Relaxed structures: I4/mmm Gd2BiO2(103) on Fm-3m Cu(111)

3 cells of Gd2BiO2(103) on 18 of Cu(111), with [3-1-1] along [11-2]; the film is strained by +0.0% and −4.4% in the plane and +2.3% along its normal. The learned potential PET-MAD placed the film on the substrate, for up to three pairs of terminations. DFT then relaxed up to 6 Å on each side of the interface, with the rest of the substrate held and the rest of the film rigid, and the same atoms of each slab alone.

The interface (12 Bi, 108 Cu, 24 Gd and 24 O atoms), relaxed in r2SCAN+rVV10:
168
Lattice="-7.5718 -4.3716 0 3.7859 -10.929 0 0 0 35.84" pbc="T T F"
Cu -3.785 -12.391 6.648
Cu -1.261 -12.391 6.648
Cu -5.047 -10.205 6.648
Cu -2.523 -10.205 6.648
Cu 0.001 -10.205 6.648
Cu 2.525 -10.205 6.648
Cu -3.785 -8.019 6.648
Cu -1.261 -8.019 6.648
Cu 1.262 -8.019 6.648
Cu -5.047 -5.834 6.648
Cu -2.523 -5.834 6.648
Cu 0.001 -5.834 6.648
Cu -6.309 -3.648 6.648
Cu -3.785 -3.648 6.648
Cu -1.261 -3.648 6.648
Cu 1.262 -3.648 6.648
Cu -2.523 -1.462 6.648
Cu 0.001 -1.462 6.648
Cu -3.786 -13.849 8.675
Cu -2.524 -11.663 8.675
Cu 0 -11.663 8.675
Cu -3.786 -9.477 8.675
Cu -1.262 -9.477 8.675
Cu 1.262 -9.477 8.675
Cu -5.048 -7.291 8.675
Cu -2.524 -7.291 8.675
Cu 0 -7.291 8.675
Cu 2.524 -7.291 8.675
Cu -6.31 -5.106 8.675
Cu -3.786 -5.105 8.675
Cu -1.262 -5.106 8.675
Cu 1.262 -5.106 8.675
Cu -5.048 -2.92 8.675
Cu -2.524 -2.92 8.675
Cu 0 -2.92 8.675
Cu -1.262 -0.734 8.675
Cu -2.519 -13.113 10.708
Cu -3.781 -10.927 10.708
Cu -1.257 -10.927 10.708
Cu 1.267 -10.927 10.708
Cu -5.043 -8.741 10.708
Cu -2.519 -8.741 10.708
Cu 0.005 -8.741 10.708
Cu 2.529 -8.741 10.708
Cu -6.305 -6.555 10.708
Cu -3.781 -6.555 10.708
Cu -1.257 -6.555 10.708
Cu 1.267 -6.555 10.708
Cu -7.567 -4.369 10.708
Cu -5.043 -4.369 10.708
Cu -2.519 -4.369 10.708
Cu 0.005 -4.369 10.708
Cu -3.781 -2.184 10.708
Cu -1.257 -2.184 10.708
Cu -2.524 -14.567 12.748
Cu -3.792 -12.393 12.748
Cu -2.522 -10.193 12.746
Cu 0.006 -10.178 12.746
Cu -6.305 -8.002 12.748
Cu 0.012 -5.815 12.74
Cu -3.781 -3.634 12.749
Cu -1.254 -3.637 12.739
Cu -1.254 -12.376 12.758
Cu 1.28 -12.373 12.757
Cu -5.033 -10.202 12.753
Cu 2.529 -10.206 12.785
Cu -3.778 -8.009 12.783
Cu -1.264 -7.986 12.757
Cu 1.269 -8.005 12.759
Cu -5.058 -5.827 12.763
Cu -2.536 -5.828 12.752
Cu -0.007 -1.431 12.764
Cu -1.267 -9.422 14.743
Cu -1.266 -5.106 14.741
Cu -3.767 -13.85 14.82
Cu -1.272 -13.842 14.781
Cu -5.023 -11.656 14.822
Cu -2.556 -11.66 14.769
Cu 0.029 -11.622 14.759
Cu -3.78 -9.471 14.83
Cu 1.287 -9.455 14.806
Cu -5.051 -7.286 14.828
Cu 0.02 -7.24 14.79
Cu -6.312 -5.081 14.822
Cu -3.813 -5.093 14.777
Cu 1.31 -5.091 14.759
Cu -2.506 -2.9 14.774
Cu -0.012 -2.861 14.764
Cu 2.52 -11.647 14.926
Cu -2.526 -7.258 14.862
Cu 0.016 -4.351 16.631
Cu -0.023 -13.073 16.743
Cu -1.292 -10.884 16.661
Cu -0.021 -8.715 16.742
Cu -2.526 -4.388 16.742
Cu -6.352 -6.561 16.832
Cu 1.325 -6.533 16.838
Cu -3.764 -15.27 16.927
Cu -2.454 -13.068 16.864
Cu 1.214 -10.88 16.924
Cu -5.058 -8.706 16.924
Cu -2.531 -8.727 16.884
Cu 2.577 -8.715 16.862
Cu -3.796 -6.519 16.895
Cu -1.212 -6.515 16.892
Cu -5.02 -4.353 16.885
Cu -1.31 -2.204 16.95
Cu -3.754 -10.909 16.956
O -0.404 -6.468 18.85
O 0.884 -10.111 18.852
O -1.594 -2.737 18.908
Bi -5.75 -5.989 19.343
Bi -3.233 -13.504 19.375
Bi -4.51 -9.782 19.448
Gd -1.166 -10.774 19.522
Gd -0.219 -4.361 19.488
Gd 0.995 -8.018 19.567
Gd -2.417 -7.12 19.576
Gd -3.623 -3.458 19.552
Gd 2.273 -11.625 19.67
O 0.25 -12.306 20.315
O -0.996 -8.691 20.302
O -2.214 -5.013 20.297
O -1.644 -10.92 21.752
O -2.882 -7.26 21.78
O -4.139 -3.622 21.765
Gd -0.172 -12.443 22.509
Gd -1.425 -8.816 22.501
Gd -2.669 -5.149 22.5
Gd -3.607 -11.561 22.599
Bi 1.9 -9.818 22.607
Gd -4.856 -7.914 22.605
Bi 0.645 -6.175 22.57
Gd -6.109 -4.278 22.604
Bi -0.593 -2.543 22.572
O -2.158 -13.105 23.307
O -3.414 -9.461 23.31
O -4.663 -5.813 23.311
O -3.956 -11.661 24.839
O -5.218 -8.018 24.839
O -6.48 -4.375 24.839
Gd -2.514 -13.204 25.547
Bi -0.353 -10.558 25.479
Gd -3.776 -9.561 25.547
Bi -1.615 -6.915 25.479
Gd -5.038 -5.918 25.547
Bi -2.877 -3.272 25.479
Gd 1.66 -7.938 25.582
Gd 0.398 -4.295 25.582
Gd -0.864 -0.651 25.582
O 3.077 -9.493 26.303
O 1.815 -5.85 26.303
O 0.553 -2.207 26.303
O 1.35 -8.039 27.827
O 0.088 -4.396 27.827
O -1.174 -0.753 27.827
Gd 2.793 -9.58 28.447
Gd 1.531 -5.937 28.447
Gd 0.269 -2.294 28.447
Bi -2.613 -11.253 28.465
Bi -3.875 -7.61 28.465
Bi -5.138 -3.967 28.465
Gd 0.743 -12.327 28.733
Gd -0.519 -8.684 28.733
Gd -1.78 -5.041 28.733
O 0.9 -10.229 29.402
O -0.362 -6.586 29.402
O -1.624 -2.943 29.402

The strained slab of I4/mmm Gd2BiO2(103) alone (12 Bi, 24 Gd and 24 O atoms), relaxed in r2SCAN+rVV10:
60
Lattice="-7.5718 -4.3716 0 3.7859 -10.929 0 0 0 24" pbc="T T F"
O 0.631 -10.176 6.606
O -0.633 -6.53 6.604
O -1.895 -2.886 6.608
Gd 2.073 -11.714 7.296
Gd 0.808 -8.072 7.287
Gd -0.454 -4.428 7.291
Bi -3.416 -13.496 7.536
Bi -4.669 -9.872 7.537
Gd -2.573 -7.186 7.549
Bi -5.928 -6.234 7.538
Gd -3.836 -3.544 7.549
Gd -1.308 -10.831 7.551
O 0.176 -12.356 8.207
O -1.087 -8.713 8.203
O -2.351 -5.069 8.203
O -1.615 -10.918 9.72
O -2.879 -7.275 9.719
O -4.146 -3.633 9.716
Gd -0.173 -12.465 10.459
Gd -3.616 -11.572 10.511
Gd -1.433 -8.82 10.457
Gd -4.878 -7.931 10.512
Gd -2.698 -5.177 10.456
Gd -6.142 -4.288 10.513
Bi 1.817 -9.873 10.638
Bi 0.557 -6.229 10.634
Bi -0.71 -2.58 10.636
O -2.145 -13.104 11.244
O -3.404 -9.46 11.246
O -4.669 -5.817 11.244
O -3.9 -11.633 12.759
O -5.162 -7.99 12.759
O -6.424 -4.347 12.759
Bi -0.297 -10.53 13.399
Bi -1.559 -6.887 13.399
Bi -2.821 -3.244 13.399
Gd -2.458 -13.176 13.467
Gd -3.72 -9.533 13.467
Gd 1.716 -7.91 13.502
Gd -4.982 -5.89 13.467
Gd 0.454 -4.266 13.502
Gd -0.808 -0.624 13.502
O 3.133 -9.465 14.223
O 1.871 -5.822 14.223
O 0.609 -2.179 14.223
O 1.406 -8.011 15.747
O 0.144 -4.368 15.747
O -1.118 -0.725 15.747
Bi -2.558 -11.225 16.386
Gd 2.849 -9.552 16.367
Bi -3.82 -7.582 16.386
Gd 1.587 -5.909 16.367
Bi -5.082 -3.939 16.386
Gd 0.325 -2.266 16.367
Gd 0.799 -12.299 16.654
Gd -0.463 -8.656 16.654
Gd -1.725 -5.013 16.654
O 0.956 -10.201 17.322
O -0.306 -6.558 17.322
O -1.568 -2.915 17.322
